Relaxed structures: Fm-3m Ni(100) on P3121 Te(10-10)

9 cells of Ni(100) on 2 of Te(10-10), with [011] along [1-21-3]; the film is strained by +2.5% and −4.3% in the plane and +0.9% along its normal. The learned potential PET-MAD placed the film on the substrate, for up to three pairs of terminations. DFT then relaxed up to 6 Å on each side of the interface, with the rest of the substrate held and the rest of the film rigid, and the same atoms of each slab alone.

The interface (Ni63Te36), relaxed in r2SCAN+rVV10:
99
Lattice="4.4666 5.9503 0 -4.4666 5.9503 0 0 0 48" pbc="T T F"
Te -1.718 5.838 7.117
Te 2.749 5.838 7.117
Te 1.069 1.902 8.029
Te 1.069 7.852 8.029
Te -1.65 3.876 9.142
Te 2.817 3.876 9.142
Te -3.894 5.936 11.037
Te 0.573 5.936 11.037
Te -1.185 1.983 12.051
Te -1.185 7.934 12.051
Te 0.592 3.967 13.077
Te 0.592 9.917 13.077
Te -1.641 5.95 14.893
Te 2.826 5.95 14.893
Te 1.048 1.983 15.919
Te 1.048 7.934 15.919
Te -1.641 3.967 16.945
Te 2.826 3.967 16.945
Te -3.874 5.95 18.761
Te 0.592 5.95 18.761
Te -1.185 1.983 19.787
Te -1.185 7.934 19.787
Te 0.592 3.967 20.813
Te 0.592 9.917 20.813
Te -1.641 5.95 22.629
Te 2.826 5.95 22.629
Te 1.048 1.983 23.655
Te 1.048 7.934 23.655
Te -1.34 4.273 24.727
Te 3.172 4.384 24.801
Te 0.26 6.623 25.893
Te 0.307 0.767 25.974
Te -1.041 5.18 28.533
Te 1.417 8.993 28.467
Te 2.512 5.767 28.579
Te -2.065 8.427 28.562
Ni -1.027 3.434 30.332
Ni -3.043 4.785 30.308
Ni 1.958 7.438 30.34
Ni 2.435 4.12 30.424
Ni 0.515 5.474 30.39
Ni -1.56 6.764 30.359
Ni -0.108 8.717 30.366
Ni 0.898 2.121 30.459
Ni 3.984 6.13 30.471
Ni -1.286 5.115 32.115
Ni 2.188 5.792 32.149
Ni -1.783 8.405 32.15
Ni 1.687 9.072 32.112
Ni -0.781 1.836 32.156
Ni 0.685 3.793 32.155
Ni -3.278 6.405 32.155
Ni 0.201 7.099 32.153
Ni -0.28 10.395 32.151
Ni 0.946 2.136 33.898
Ni -1.045 3.464 33.891
Ni 2.434 4.122 33.891
Ni -3.021 4.777 33.889
Ni 0.451 5.446 33.883
Ni 3.922 6.104 33.898
Ni -1.532 6.756 33.896
Ni 1.933 7.436 33.895
Ni -0.05 8.747 33.884
Ni -0.792 1.807 35.644
Ni 0.697 3.79 35.644
Ni -1.288 5.112 35.644
Ni 2.186 5.774 35.644
Ni -3.273 6.435 35.644
Ni 0.201 7.096 35.644
Ni -1.785 8.418 35.644
Ni 1.689 9.079 35.644
Ni -0.296 10.402 35.644
Ni 0.945 2.137 37.395
Ni -1.04 3.46 37.395
Ni 2.434 4.121 37.395
Ni -3.025 4.782 37.395
Ni 0.449 5.443 37.395
Ni 3.923 6.104 37.395
Ni -1.536 6.765 37.395
Ni 1.938 7.427 37.395
Ni -0.048 8.749 37.395
Ni -0.792 1.807 39.146
Ni 0.697 3.79 39.146
Ni -1.288 5.112 39.146
Ni 2.186 5.774 39.146
Ni -3.273 6.435 39.146
Ni 0.201 7.096 39.146
Ni -1.785 8.418 39.146
Ni 1.689 9.079 39.146
Ni -0.296 10.402 39.146
Ni 0.945 2.137 40.897
Ni -1.04 3.46 40.897
Ni 2.434 4.121 40.897
Ni -3.025 4.782 40.897
Ni 0.449 5.443 40.897
Ni 3.923 6.104 40.897
Ni -1.536 6.765 40.897
Ni 1.938 7.427 40.897
Ni -0.048 8.749 40.897

The strained slab of Fm-3m Ni(100) alone (Ni63), relaxed in r2SCAN+rVV10:
63
Lattice="4.4666 5.9503 0 -4.4666 5.9503 0 0 0 24" pbc="T T F"
Ni 0.942 2.136 6.781
Ni -1.044 3.459 6.781
Ni 2.43 4.12 6.781
Ni -3.029 4.781 6.781
Ni 0.445 5.442 6.781
Ni 3.919 6.103 6.781
Ni -1.54 6.764 6.781
Ni 1.934 7.425 6.781
Ni -0.051 8.748 6.781
Ni -0.795 1.806 8.477
Ni 0.693 3.789 8.477
Ni -1.292 5.111 8.477
Ni 2.182 5.773 8.477
Ni -3.277 6.434 8.477
Ni 0.197 7.095 8.477
Ni -1.788 8.417 8.477
Ni 1.686 9.078 8.477
Ni -0.299 10.401 8.477
Ni 0.942 2.136 10.247
Ni -1.044 3.459 10.247
Ni 2.43 4.12 10.247
Ni -3.029 4.781 10.247
Ni 0.445 5.442 10.247
Ni 3.919 6.103 10.247
Ni -1.54 6.764 10.247
Ni 1.934 7.425 10.247
Ni -0.051 8.748 10.247
Ni -0.795 1.806 12
Ni 0.693 3.789 12
Ni -1.292 5.111 12
Ni 2.182 5.773 12
Ni -3.277 6.434 12
Ni 0.197 7.095 12
Ni -1.788 8.417 12
Ni 1.686 9.078 12
Ni -0.299 10.401 12
Ni 0.942 2.136 13.751
Ni -1.044 3.459 13.751
Ni 2.43 4.12 13.751
Ni -3.029 4.781 13.751
Ni 0.445 5.442 13.751
Ni 3.919 6.103 13.751
Ni -1.54 6.764 13.751
Ni 1.934 7.425 13.751
Ni -0.051 8.748 13.751
Ni -0.795 1.806 15.502
Ni 0.693 3.789 15.502
Ni -1.292 5.111 15.502
Ni 2.182 5.773 15.502
Ni -3.277 6.434 15.502
Ni 0.197 7.095 15.502
Ni -1.788 8.417 15.502
Ni 1.686 9.078 15.502
Ni -0.299 10.401 15.502
Ni 0.942 2.136 17.253
Ni -1.044 3.459 17.253
Ni 2.43 4.12 17.253
Ni -3.029 4.781 17.253
Ni 0.445 5.442 17.253
Ni 3.919 6.103 17.253
Ni -1.54 6.764 17.253
Ni 1.934 7.425 17.253
Ni -0.051 8.748 17.253
